Relaxed surfaces of SmRu2CP (Cmcm)

Miller indices refer to the conventional cell with roughly a = 3.9 Å, b = 11.0 Å, c = 7.1 Å. A slab's termination, or an adsorbate's site, needn't be the most stable one. Unless it was free, the lattice is the bulk crystal's, which may come from another functional.

A (112) slab (6 C, 6 P, 12 Ru and 6 Sm atoms), relaxed in RPBE:
30
Lattice="5.8477 0 0 2.5776 10.2464 0 0 0 21.9873" pbc="T T F"
Ru 2.748 2.516 7.938
P 1.555 0.436 8.045
C 5.825 7.476 8.286
C 4.527 2.371 8.374
Sm 4.73 5.041 8.357
Ru 4.114 8.271 8.399
Sm 6.965 9.906 8.476
Ru 1.714 6.793 8.655
P 1.738 4.379 9.019
Ru 6.19 2.187 9.192
P 2.796 8.038 10.368
Ru 4.109 10.164 10.365
Sm 3.417 2.454 10.89
Ru 2.83 5.594 10.85
C 4.559 4.898 10.994
C 5.848 10.021 10.994
Ru 6.288 4.203 11.137
Sm 5.701 7.343 11.097
P 0.475 1.758 11.619
Ru 7.586 9.879 11.622
Ru 2.927 7.61 12.796
P 1.532 5.418 12.969
Ru 1.556 3.004 13.333
Sm 4.731 10.137 13.512
Ru 5.004 1.525 13.588
Sm 4.388 4.755 13.63
C 4.591 7.425 13.613
C 3.292 2.32 13.702
P 7.562 9.361 13.942
Ru 6.37 7.281 14.05

A (112) slab with N added as an adsorbate (6 C, 1 N, 6 P, 12 Ru and 6 Sm atoms), relaxed in RPBE with the first 16 atoms held:
31
Lattice="5.8477 0 0 2.5776 10.2464 0 0 0 21.9873" pbc="T T F"
Ru 2.748 2.516 6.688
P 1.555 0.436 6.795
C 5.825 7.476 7.036
C 4.527 2.371 7.124
Sm 4.73 5.041 7.107
Ru 4.114 8.271 7.149
Sm 6.965 9.906 7.226
Ru 1.714 6.793 7.405
P 1.738 4.379 7.769
Ru 6.19 2.187 7.942
P 2.796 8.038 9.118
Ru 4.109 10.164 9.115
Sm 3.417 2.454 9.64
Ru 2.83 5.594 9.6
C 4.559 4.898 9.744
C 5.848 10.021 9.744
Sm 5.687 7.329 9.842
Ru 6.284 4.189 9.905
P 0.438 1.728 10.332
Ru 7.583 9.862 10.38
Ru 2.915 7.607 11.546
P 1.544 5.467 11.701
Ru 1.446 3.016 12.158
Sm 4.71 10.117 12.243
Ru 4.954 1.586 12.42
C 3.176 2.283 12.354
C 4.569 7.412 12.373
Sm 4.384 4.669 12.495
P 7.52 9.362 12.695
Ru 6.349 7.288 12.791
N 5.866 2.969 13.411

A (112) slab with N added as an adsorbate (6 C, 1 N, 6 P, 12 Ru and 6 Sm atoms), relaxed in RPBE with the first 16 atoms held:
31
Lattice="5.8477 0 0 2.5776 10.2464 0 0 0 21.9873" pbc="T T F"
Ru 2.748 2.516 6.688
P 1.555 0.436 6.795
C 5.825 7.476 7.036
C 4.527 2.371 7.124
Sm 4.73 5.041 7.107
Ru 4.114 8.271 7.149
Sm 6.965 9.906 7.226
Ru 1.714 6.793 7.405
P 1.738 4.379 7.769
Ru 6.19 2.187 7.942
P 2.796 8.038 9.118
Ru 4.109 10.164 9.115
Sm 3.417 2.454 9.64
Ru 2.83 5.594 9.6
C 4.559 4.898 9.744
C 5.848 10.021 9.744
Ru 6.292 4.211 9.89
Sm 5.715 7.345 9.878
P 0.474 1.781 10.381
Ru 7.588 9.9 10.352
Ru 2.888 7.618 11.529
P 1.527 5.479 11.708
Ru 1.564 3.029 12.082
Ru 4.989 1.5 12.34
Sm 4.715 10.121 12.257
C 3.277 2.295 12.444
Sm 4.371 4.733 12.431
P 7.552 9.338 12.649
C 4.304 7.33 12.856
Ru 6.377 7.329 12.856
N 4.688 6.672 13.888

A (112) slab with N added as an adsorbate (6 C, 1 N, 6 P, 12 Ru and 6 Sm atoms), relaxed in RPBE with the first 16 atoms held:
31
Lattice="5.8477 0 0 2.5776 10.2464 0 0 0 21.9873" pbc="T T F"
Ru 2.748 2.516 6.688
P 1.555 0.436 6.795
C 5.825 7.476 7.036
C 4.527 2.371 7.124
Sm 4.73 5.041 7.107
Ru 4.114 8.271 7.149
Sm 6.965 9.906 7.226
Ru 1.714 6.793 7.405
P 1.738 4.379 7.769
Ru 6.19 2.187 7.942
P 2.796 8.038 9.118
Ru 4.109 10.164 9.115
Sm 3.417 2.454 9.64
Ru 2.83 5.594 9.6
C 4.559 4.898 9.744
C 5.848 10.021 9.744
Sm 5.7 7.344 9.841
Ru 6.269 4.169 9.89
P 0.491 1.757 10.366
Ru 7.587 9.903 10.38
Ru 2.935 7.607 11.544
P 1.545 5.441 11.669
Ru 1.543 3.11 12.138
Sm 4.733 10.152 12.249
Sm 4.399 4.743 12.43
C 4.59 7.412 12.366
Ru 5.32 1.378 12.461
P 7.551 9.295 12.658
Ru 6.363 7.241 12.812
C 2.984 2.631 13.275
N 4.126 2.493 13.756
